Relaxed structures from a DFT study of P at the (11-23)[1-100] symmetric tilt grain boundary in hcp Ru

They can include metastable forms and reference structures, such as a clean host or a free molecule. Learned potentials proposed many of the starting structures, and made any amorphous part.

A slab (1 P and 156 Ru atoms, net moment 2.9 μB), relaxed in r2SCAN with the first 21 atoms held:
157
Lattice="7.0255 -5.8839 0 7.0255 5.8839 0 0 0 37.92" pbc="T T F"
Ru 7.97 -4.627 17.519
Ru 5.629 1.257 17.519
Ru 10.313 1.257 17.519
Ru 7.13 -2.144 17.993
Ru 4.789 3.74 17.993
Ru 9.473 3.74 17.993
Ru 3.472 0.247 18.628
Ru 8.156 0.247 18.628
Ru 12.84 0.247 18.628
Ru 4.683 -3.158 19.201
Ru 9.366 -3.158 19.201
Ru 7.024 2.726 19.201
Ru 1.205 0.25 19.782
Ru 5.889 0.25 19.782
Ru 10.573 0.25 19.782
Ru 6.915 -2.14 20.409
Ru 4.573 3.744 20.409
Ru 9.257 3.744 20.409
Ru 6.074 -4.626 20.891
Ru 3.732 1.258 20.891
Ru 8.415 1.258 20.891
P 1.08 0.694 6.246
Ru 7.163 -2.807 6.454
Ru 9.532 3.024 6.472
Ru 4.869 3.138 6.474
Ru 3.255 -0.319 6.905
Ru 7.961 -0.32 6.93
Ru 12.659 -0.278 6.906
Ru 9.597 -3.652 7.338
Ru 4.843 -3.66 7.365
Ru 7.209 2.176 7.367
Ru 7.955 4.659 7.74
Ru 5.612 -1.221 7.768
Ru 10.308 -1.185 7.772
Ru 4.863 1.248 8.23
Ru 9.558 1.264 8.28
Ru 7.186 -4.607 8.364
Ru 3.289 -2.151 8.761
Ru 7.983 -2.157 8.77
Ru 5.647 3.73 8.77
Ru 7.183 0.316 9.249
Ru 11.877 0.337 9.243
Ru 2.509 0.324 9.255
Ru 5.611 -3.052 9.763
Ru 10.325 -3.067 9.752
Ru 7.973 2.799 9.751
Ru 4.86 -0.592 10.24
Ru 9.542 -0.613 10.242
Ru 7.212 5.274 10.237
Ru 5.63 1.873 10.738
Ru 10.317 1.868 10.748
Ru 7.986 -4.015 10.77
Ru 2.508 -1.547 11.221
Ru 7.196 -1.543 11.228
Ru 11.882 -1.543 11.218
Ru 3.294 0.931 11.695
Ru 7.979 0.926 11.701
Ru 12.668 0.929 11.7
Ru 4.854 -2.473 12.205
Ru 9.542 -2.467 12.209
Ru 7.194 3.399 12.199
Ru 0.955 0.009 12.699
Ru 5.638 0.011 12.693
Ru 10.327 0.013 12.697
Ru 7.192 -3.399 13.194
Ru 4.85 2.484 13.187
Ru 9.533 2.482 13.186
Ru 3.292 -0.926 13.669
Ru 7.978 -0.927 13.672
Ru 12.661 -0.926 13.668
Ru 2.521 1.546 14.163
Ru 7.204 1.544 14.161
Ru 11.888 1.546 14.162
Ru 5.639 -1.871 14.662
Ru 10.323 -1.875 14.659
Ru 7.979 4.012 14.659
Ru 7.189 -5.274 15.126
Ru 4.846 0.61 15.126
Ru 9.53 0.613 15.128
Ru 7.988 -2.779 15.61
Ru 5.646 3.104 15.607
Ru 10.33 3.106 15.606
Ru 2.512 -0.327 16.121
Ru 7.197 -0.326 16.123
Ru 11.881 -0.327 16.123
Ru 5.647 -3.752 16.642
Ru 3.306 2.131 16.642
Ru 7.989 2.131 16.642
Ru 4.848 -1.286 17.171
Ru 9.531 -1.285 17.17
Ru 7.19 4.597 17.169
Ru 4.514 -1.284 21.235
Ru 9.197 -1.284 21.236
Ru 6.855 4.6 21.236
Ru 8.397 -3.751 21.764
Ru 6.055 2.133 21.764
Ru 10.738 2.133 21.764
Ru 2.165 -0.325 22.285
Ru 6.849 -0.325 22.285
Ru 11.533 -0.325 22.285
Ru 6.061 -2.779 22.797
Ru 3.719 3.105 22.797
Ru 8.402 3.105 22.797
Ru 6.857 -5.274 23.284
Ru 4.515 0.61 23.284
Ru 9.199 0.61 23.284
Ru 3.724 -1.869 23.748
Ru 8.408 -1.869 23.748
Ru 6.066 4.015 23.748
Ru 2.16 1.55 24.238
Ru 6.844 1.55 24.238
Ru 11.527 1.55 24.238
Ru 1.385 -0.917 24.731
Ru 6.068 -0.917 24.731
Ru 10.752 -0.917 24.731
Ru 6.853 -3.392 25.218
Ru 4.511 2.492 25.218
Ru 9.195 2.492 25.218
Ru 3.724 0.007 25.717
Ru 8.407 0.007 25.717
Ru 13.091 0.007 25.717
Ru 4.51 -2.477 26.213
Ru 9.194 -2.477 26.213
Ru 6.852 3.407 26.213
Ru 1.381 0.932 26.687
Ru 6.065 0.932 26.687
Ru 10.749 0.932 26.687
Ru 2.16 -1.534 27.176
Ru 6.843 -1.534 27.176
Ru 11.527 -1.534 27.176
Ru 6.079 -4.006 27.674
Ru 3.737 1.878 27.674
Ru 8.421 1.878 27.674
Ru 4.506 -0.597 28.173
Ru 9.189 -0.596 28.172
Ru 6.848 5.287 28.173
Ru 3.713 -3.075 28.661
Ru 8.397 -3.075 28.661
Ru 6.055 2.809 28.661
Ru 2.178 0.325 29.123
Ru 6.861 0.325 29.123
Ru 11.545 0.325 29.123
Ru 6.091 -2.137 29.663
Ru 10.775 -2.137 29.663
Ru 8.433 3.747 29.664
Ru 6.817 -4.616 30.136
Ru 4.475 1.268 30.136
Ru 9.159 1.268 30.136
Ru 3.74 -1.195 30.556
Ru 8.424 -1.195 30.556
Ru 6.082 4.689 30.556
Ru 4.489 -3.706 30.973
Ru 9.173 -3.706 30.973
Ru 6.831 2.178 30.973
Ru 1.385 -0.274 31.426
Ru 6.069 -0.274 31.426
Ru 10.752 -0.274 31.426

A slab (1 P and 155 Ru atoms, net moment 0.5 μB), relaxed in r2SCAN with the first 21 atoms held:
156
Lattice="7.0255 -5.8839 0 7.0255 5.8839 0 0 0 37.92" pbc="T T F"
Ru 7.97 -4.627 17.519
Ru 5.629 1.257 17.519
Ru 10.313 1.257 17.519
Ru 7.13 -2.144 17.993
Ru 4.789 3.74 17.993
Ru 9.473 3.74 17.993
Ru 3.472 0.247 18.628
Ru 8.156 0.247 18.628
Ru 12.84 0.247 18.628
Ru 4.683 -3.158 19.201
Ru 9.366 -3.158 19.201
Ru 7.024 2.726 19.201
Ru 1.205 0.25 19.782
Ru 5.889 0.25 19.782
Ru 10.573 0.25 19.782
Ru 6.915 -2.14 20.409
Ru 4.573 3.744 20.409
Ru 9.257 3.744 20.409
Ru 6.074 -4.626 20.891
Ru 3.732 1.258 20.891
Ru 8.415 1.258 20.891
Ru 7.197 -2.757 6.491
Ru 4.855 3.127 6.491
Ru 9.539 3.127 6.491
Ru 3.278 -0.302 6.943
Ru 7.962 -0.303 6.943
Ru 12.645 -0.303 6.943
Ru 4.871 -3.678 7.36
Ru 9.555 -3.678 7.36
Ru 7.213 2.206 7.36
Ru 5.604 -1.213 7.781
Ru 10.288 -1.213 7.781
Ru 7.946 4.671 7.781
Ru 7.22 -4.616 8.257
Ru 4.878 1.268 8.257
Ru 9.562 1.268 8.257
Ru 3.307 -2.157 8.791
Ru 7.991 -2.157 8.791
Ru 5.649 3.727 8.791
Ru 2.5 0.327 9.254
Ru 7.184 0.327 9.254
Ru 11.868 0.327 9.254
Ru 5.635 -3.075 9.743
Ru 10.319 -3.075 9.743
Ru 7.977 2.809 9.743
Ru 4.867 -0.603 10.242
Ru 9.55 -0.603 10.242
Ru 7.209 5.281 10.242
Ru 7.973 -4.014 10.745
Ru 5.631 1.87 10.745
Ru 10.315 1.87 10.745
Ru 2.511 -1.544 11.229
Ru 7.195 -1.544 11.229
Ru 11.878 -1.544 11.229
Ru 3.299 0.928 11.701
Ru 7.982 0.928 11.701
Ru 12.666 0.928 11.701
Ru 4.856 -2.476 12.199
Ru 9.539 -2.476 12.199
Ru 7.198 3.408 12.199
Ru 0.956 0.012 12.697
Ru 5.64 0.012 12.697
Ru 10.324 0.012 12.697
Ru 7.192 -3.4 13.188
Ru 4.851 2.484 13.188
Ru 9.534 2.484 13.188
Ru 3.294 -0.926 13.672
Ru 7.978 -0.926 13.672
Ru 12.661 -0.926 13.672
Ru 2.52 1.545 14.162
Ru 7.204 1.545 14.162
Ru 11.887 1.545 14.162
Ru 5.639 -1.873 14.659
Ru 10.322 -1.873 14.659
Ru 7.98 4.01 14.659
Ru 7.189 -5.273 15.127
Ru 4.847 0.611 15.127
Ru 9.531 0.611 15.127
Ru 7.988 -2.779 15.607
Ru 5.646 3.104 15.607
Ru 10.33 3.105 15.607
Ru 2.513 -0.327 16.122
Ru 7.197 -0.327 16.122
Ru 11.88 -0.327 16.122
Ru 5.647 -3.752 16.642
Ru 3.305 2.131 16.642
Ru 7.989 2.131 16.642
Ru 4.848 -1.286 17.17
Ru 9.532 -1.286 17.17
Ru 7.19 4.598 17.17
Ru 4.514 -1.284 21.236
Ru 9.198 -1.284 21.236
Ru 6.855 4.601 21.234
Ru 8.397 -3.751 21.763
Ru 6.055 2.133 21.763
Ru 10.738 2.133 21.764
Ru 2.165 -0.325 22.286
Ru 6.85 -0.326 22.287
Ru 11.532 -0.325 22.284
Ru 6.061 -2.78 22.799
Ru 3.719 3.104 22.798
Ru 8.402 3.106 22.795
Ru 6.857 -5.271 23.285
Ru 4.515 0.609 23.284
Ru 9.197 0.61 23.283
Ru 3.725 -1.867 23.747
Ru 6.064 4.016 23.745
Ru 8.409 -1.871 23.75
Ru 2.161 1.549 24.24
Ru 6.845 1.553 24.233
Ru 11.528 1.553 24.238
Ru 1.384 -0.918 24.732
Ru 6.07 -0.916 24.735
Ru 10.751 -0.918 24.729
Ru 6.854 -3.394 25.221
Ru 4.509 2.49 25.216
Ru 9.198 2.492 25.21
Ru 3.726 0.005 25.726
Ru 8.402 0.007 25.718
Ru 13.092 0.005 25.723
Ru 4.515 -2.482 26.212
Ru 9.189 -2.478 26.214
Ru 6.848 3.412 26.214
Ru 1.384 0.933 26.695
Ru 6.058 0.934 26.672
Ru 10.747 0.932 26.679
Ru 2.158 -1.533 27.18
Ru 6.839 -1.537 27.198
Ru 11.533 -1.536 27.175
Ru 8.429 1.891 27.65
Ru 6.076 -4.007 27.682
Ru 3.734 1.879 27.667
Ru 4.508 -0.596 28.181
Ru 9.185 -0.597 28.175
Ru 6.852 5.282 28.169
Ru 3.722 -3.063 28.657
Ru 8.393 -3.081 28.678
Ru 6.064 2.807 28.675
Ru 2.181 0.315 29.138
Ru 11.537 0.315 29.117
Ru 6.863 0.351 29.077
Ru 6.098 -2.144 29.703
Ru 10.731 -2.119 29.663
Ru 8.446 3.729 29.675
Ru 4.441 1.304 30.1
Ru 9.198 1.273 30.101
Ru 6.805 -4.637 30.151
Ru 8.453 -1.192 30.544
Ru 6.068 4.658 30.55
Ru 3.732 -1.239 30.575
Ru 4.488 -3.759 30.964
Ru 9.152 -3.717 30.987
Ru 6.885 2.151 31.001
P 5.945 -0.231 31.174
Ru 1.345 -0.284 31.434
Ru 10.781 -0.285 31.437
